Relaxed structures: P63/mmc AuSn(0001) on Fm-3m CaF2(111)

3 cells of AuSn(0001) on 4 of CaF2(111), with [01-10] along [10-1]; the film is strained by +2.2% and +2.2% in the plane and −1.2% along its normal. The learned potential PET-MAD placed the film on the substrate, for up to three pairs of terminations. DFT then relaxed up to 6 Å on each side of the interface, with the rest of the substrate held and the rest of the film rigid, and the same atoms of each slab alone.

The interface (15 Au, 24 Ca, 48 F and 15 Sn atoms), relaxed in r2SCAN+rVV10:
102
Lattice="7.6747 0 0 -3.8374 6.6465 0 0 0 46.08" pbc="T T F"
F 0.004 0.002 7.059
F 3.842 0.002 7.059
F -1.914 3.325 7.059
F 1.923 3.325 7.059
Ca 1.921 1.106 7.869
Ca 5.758 1.106 7.869
Ca 0.002 4.429 7.869
Ca 3.839 4.429 7.869
F 0.004 2.216 8.659
F 3.842 2.216 8.659
F -1.914 5.539 8.659
F 1.923 5.539 8.659
F 1.919 1.107 10.201
F 5.756 1.107 10.201
F 0 4.431 10.201
F 3.838 4.431 10.201
Ca -0.004 2.215 10.985
Ca 3.834 2.215 10.985
Ca -1.922 5.538 10.985
Ca 1.915 5.538 10.985
F 1.919 3.322 11.774
F 5.756 3.322 11.774
F 0 6.645 11.774
F 3.838 6.645 11.774
F 0 2.216 13.345
F 3.837 2.216 13.345
F -1.919 5.539 13.345
F 1.919 5.539 13.345
Ca 0 0 14.128
Ca 3.837 0 14.128
Ca -1.919 3.323 14.128
Ca 1.919 3.323 14.128
F 1.919 1.108 14.911
F 5.756 1.108 14.911
F 0 4.431 14.911
F 3.837 4.431 14.911
F 0 0 16.478
F 3.837 0 16.478
F -1.919 3.323 16.478
F 1.919 3.323 16.478
Ca 1.919 1.108 17.261
Ca 5.756 1.108 17.261
Ca 0 4.431 17.261
Ca 3.837 4.431 17.261
F 0 2.216 18.045
F 3.837 2.216 18.045
F -1.919 5.539 18.045
F 1.919 5.539 18.045
F 1.919 1.107 19.613
F 5.756 1.12 19.61
F -0.01 4.425 19.611
F 3.848 4.425 19.61
Ca 0.005 2.212 20.397
Ca 3.831 2.212 20.397
Ca -1.918 5.545 20.397
Ca 1.919 5.538 20.38
F -1.919 3.322 21.21
F 1.919 3.335 21.168
F 0.012 6.641 21.168
F 3.827 6.64 21.168
F 0.077 2.173 22.74
F 3.762 2.17 22.741
F 1.92 5.538 22.708
F -1.919 5.625 22.738
Ca -1.918 3.323 23.508
Ca 1.911 3.357 23.521
Ca 0.034 6.636 23.52
Ca 3.813 6.622 23.52
F 5.772 1.118 24.205
F -0.015 4.44 24.207
F 3.839 4.412 24.207
F 1.916 1.1 24.573
Sn 1.924 5.528 26.838
Sn 5.758 3.314 26.916
Sn 1.926 1.105 26.986
Au 4.482 1.08 27.913
Au 0.662 3.325 27.911
Au 4.467 5.546 27.911
Sn 6.978 1.102 29.352
Sn 3.238 3.363 29.355
Sn -0.605 5.471 29.353
Au 4.454 1.075 30.74
Au 0.643 3.274 30.74
Au 4.483 5.522 30.743
Sn 1.906 1.062 32.115
Sn 5.743 3.277 32.115
Sn 1.906 5.493 32.115
Au 4.464 1.062 33.494
Au 0.627 3.277 33.494
Au 4.464 5.493 33.494
Sn 7.029 1.063 34.928
Sn 3.192 3.279 34.928
Sn -0.645 5.494 34.928
Au 4.473 1.068 36.249
Au 0.636 3.283 36.249
Au 4.473 5.499 36.249
Sn 1.9 1.055 37.892
Sn 5.737 3.27 37.892
Sn 1.9 5.486 37.892
Au 4.455 1.049 39.002
Au 0.618 3.265 39.002
Au 4.455 5.481 39.002

The strained slab of P63/mmc AuSn(0001) alone (15 Au and 15 Sn atoms), relaxed in r2SCAN+rVV10:
30
Lattice="7.6747 0 0 -3.8374 6.6465 0 0 0 25.6" pbc="T T F"
Sn 1.926 1.102 6.728
Sn -1.912 3.317 6.73
Sn 1.926 5.533 6.728
Au 4.484 1.1 7.803
Au 0.646 3.315 7.803
Au -3.191 5.532 7.803
Sn -0.627 1.101 9.206
Sn 3.21 3.317 9.206
Sn -0.627 5.533 9.206
Au 4.487 1.088 10.629
Au 0.65 3.303 10.629
Au 4.487 5.519 10.629
Sn 1.923 1.078 12.001
Sn 5.76 3.294 12.001
Sn 1.923 5.509 12.001
Au 4.481 1.078 13.38
Au 0.644 3.294 13.38
Au 4.481 5.509 13.38
Sn 7.046 1.08 14.813
Sn 3.208 3.295 14.813
Sn -0.629 5.511 14.813
Au 4.49 1.084 16.135
Au 0.653 3.3 16.135
Au -3.185 5.515 16.135
Sn 1.917 1.071 17.777
Sn 5.754 3.287 17.777
Sn 1.917 5.502 17.777
Au 4.471 1.066 18.888
Au 0.634 3.282 18.888
Au 4.471 5.497 18.888

The interface (15 Au, 24 Ca, 48 F and 15 Sn atoms), relaxed in r2SCAN+rVV10:
102
Lattice="7.6747 0 0 -3.8374 6.6465 0 0 0 44.8" pbc="T T F"
F 0.004 0.002 6.545
F 3.842 0.002 6.545
F -1.914 3.325 6.545
F 1.923 3.325 6.545
Ca 1.921 1.106 7.354
Ca 5.758 1.106 7.354
Ca 0.002 4.429 7.354
Ca 3.839 4.429 7.354
F 0.004 2.216 8.145
F 3.842 2.216 8.145
F -1.914 5.539 8.145
F 1.923 5.539 8.145
F 1.919 1.107 9.687
F 5.756 1.107 9.687
F 0 4.431 9.687
F 3.838 4.431 9.687
Ca -0.004 2.215 10.471
Ca 3.834 2.215 10.471
Ca -1.922 5.538 10.471
Ca 1.915 5.538 10.471
F 1.919 3.322 11.26
F 5.756 3.322 11.26
F 0 6.645 11.26
F 3.838 6.645 11.26
F 0 2.216 12.831
F 3.837 2.216 12.831
F -1.919 5.539 12.831
F 1.919 5.539 12.831
Ca 0 0 13.614
Ca 3.837 0 13.614
Ca -1.919 3.323 13.614
Ca 1.919 3.323 13.614
F 1.919 1.108 14.397
F 5.756 1.108 14.397
F 0 4.431 14.397
F 3.837 4.431 14.397
F 0 0 15.964
F 3.837 0 15.964
F -1.919 3.323 15.964
F 1.919 3.323 15.964
Ca 1.919 1.108 16.747
Ca 5.756 1.108 16.747
Ca 0 4.431 16.747
Ca 3.837 4.431 16.747
F 0 2.216 17.531
F 3.837 2.216 17.531
F -1.919 5.539 17.531
F 1.919 5.539 17.531
F 1.915 1.11 19.097
F 5.759 1.11 19.097
F 0 4.428 19.097
F 3.837 4.432 19.097
Ca -0.001 2.217 19.88
Ca 3.836 2.214 19.878
Ca -1.916 5.539 19.877
Ca 1.916 5.542 19.878
F 3.837 0.001 20.656
F 1.919 3.328 20.668
F 5.751 3.323 20.666
F -3.835 6.644 20.666
F -0.003 2.221 22.219
F 3.836 2.193 22.212
F -1.895 5.544 22.209
F 1.897 5.556 22.212
Ca 3.837 0.003 23.012
Ca 1.917 3.34 22.997
Ca 5.741 3.319 22.999
Ca -3.822 6.637 22.992
F 3.834 4.431 23.692
F 1.921 1.11 23.784
F 5.765 1.103 23.8
F -0.011 4.439 23.806
Au 6.388 0.025 26.127
Au 2.6 2.245 26.121
Au -1.281 4.51 26.131
Sn 3.869 4.499 27.17
Sn 0.058 2.305 27.272
Sn 3.895 0.09 27.369
Au 6.508 0.167 28.834
Au 2.662 2.343 28.838
Au -1.108 4.534 28.838
Sn 1.389 0.109 30.052
Sn 5.223 2.347 30.084
Sn 1.407 4.559 30.089
Au 6.483 0.096 31.562
Au 2.646 2.312 31.562
Au -1.191 4.527 31.562
Sn 3.925 0.096 32.941
Sn 0.088 2.312 32.941
Sn 3.925 4.527 32.941
Au 6.481 0.094 34.33
Au 2.644 2.309 34.33
Au -1.194 4.525 34.33
Sn 1.368 0.093 35.724
Sn 5.205 2.308 35.724
Sn 1.368 4.524 35.724
Au 6.485 0.094 37.167
Au 2.648 2.31 37.167
Au -1.189 4.525 37.167
Sn 3.926 0.093 38.233
Sn 0.089 2.309 38.233
Sn 3.926 4.524 38.233

The strained slab of P63/mmc AuSn(0001) alone (15 Au and 15 Sn atoms), relaxed in r2SCAN+rVV10:
30
Lattice="7.6747 0 0 -3.8374 6.6465 0 0 0 25.6" pbc="T T F"
Sn 1.351 0.123 7.094
Sn 5.193 2.337 7.067
Sn 1.352 4.554 7.081
Au 3.913 0.121 7.932
Au 0.067 2.336 7.941
Au 3.909 4.54 7.931
Au 6.469 0.107 9.105
Au 2.627 2.326 9.107
Au -1.211 4.551 9.105
Sn 1.362 0.12 10.491
Sn 5.201 2.334 10.482
Sn 1.363 4.55 10.487
Au 6.487 0.116 11.88
Au 2.649 2.332 11.88
Au -1.188 4.548 11.88
Sn 3.928 0.116 13.259
Sn 0.091 2.332 13.259
Sn 3.928 4.547 13.259
Au 6.484 0.114 14.648
Au 2.647 2.329 14.648
Au -1.19 4.545 14.648
Sn 1.371 0.113 16.042
Sn 5.208 2.329 16.042
Sn 1.371 4.544 16.042
Au 6.489 0.115 17.485
Au 2.651 2.33 17.485
Au -1.186 4.546 17.485
Sn 3.929 0.114 18.551
Sn 0.092 2.329 18.551
Sn 3.929 4.545 18.551
